Relaxed surfaces of CsTaO3 (Pbcm)

Miller indices refer to the conventional cell with roughly a = 5.5 Å, b = 11.6 Å, c = 6.2 Å. A slab's termination, or an adsorbate's site, needn't be the most stable one. Unless it was free, the lattice is the bulk crystal's, which may come from another functional.

A (110) slab (8 Cs, 24 O and 8 Ta atoms), relaxed in r2SCAN:
40
Lattice="6.0337 0 0 0 12.9317 0 0 0 28.0919" pbc="T T F"
O 1.508 9.223 8.793
Cs 4.525 3.566 9.12
O 3.048 11.706 9.783
O 6.002 11.706 9.783
Ta 1.508 10.573 9.947
O 1.508 3.5 10.192
Cs 1.508 6.812 10.594
Ta 4.525 12.47 10.718
O 4.525 1.342 10.764
O 4.525 5.911 11.422
O 1.508 9.75 11.558
Ta 1.508 2.925 11.9
O 1.508 1.156 12.076
O 4.525 11.818 12.396
Cs 4.525 8.773 12.469
O 0.02 3.715 12.86
O 2.996 3.715 12.86
Ta 4.525 4.88 12.905
O 1.508 7.032 13.722
Cs 1.508 11.729 13.852
Cs 4.525 1.202 14.24
O 4.525 5.9 14.37
Ta 1.508 8.052 15.186
O 3.037 9.217 15.232
O 6.013 9.217 15.232
Cs 1.508 4.159 15.623
O 1.508 1.114 15.696
O 4.525 11.776 16.016
Ta 4.525 10.007 16.192
O 4.525 3.182 16.534
O 1.508 7.021 16.67
O 1.508 11.59 17.328
Ta 1.508 0.462 17.373
Cs 4.525 6.12 17.498
O 4.525 9.432 17.9
Ta 4.525 2.359 18.145
O 0.031 1.226 18.309
O 2.986 1.226 18.309
Cs 1.508 9.366 18.972
O 4.525 3.708 19.299

A (100) slab (8 Cs, 24 O and 8 Ta atoms), relaxed in r2SCAN with the first 16 atoms held:
40
Lattice="6.0337 0 0 0 11.4188 0 0 0 29.8581" pbc="T T F"
O 1.508 1.603 12.997
O 4.525 4.107 12.997
O 1.508 5.911 14.26
O 4.525 11.217 14.26
O 0 8.564 14.506
O 3.017 8.564 14.506
Ta 1.508 1.792 14.786
Ta 4.525 3.918 14.786
Ta 1.508 7.501 15.072
Ta 4.525 9.627 15.072
O 0 2.855 15.353
O 3.017 2.855 15.353
O 1.508 0.202 15.598
O 4.525 5.508 15.598
O 1.508 7.312 16.861
O 4.525 9.816 16.861
O 0 8.564 8.884
O 3.017 8.564 8.884
O 1.508 5.824 8.953
O 4.525 11.304 8.953
Ta 1.508 7.529 9.437
Ta 4.525 9.599 9.437
O 1.508 7.449 11.248
O 4.525 9.679 11.248
Cs 4.525 1.303 11.565
Cs 1.508 4.407 11.565
Cs 4.525 6.923 12.303
Cs 1.508 10.205 12.303
Cs 4.525 1.214 17.555
Cs 1.508 4.495 17.555
Cs 4.525 7.012 18.293
Cs 1.508 10.116 18.293
O 1.508 1.74 18.61
O 4.525 3.97 18.61
Ta 1.508 1.82 20.421
Ta 4.525 3.89 20.421
O 1.508 0.115 20.905
O 4.525 5.595 20.905
O 0 2.855 20.974
O 3.017 2.855 20.974
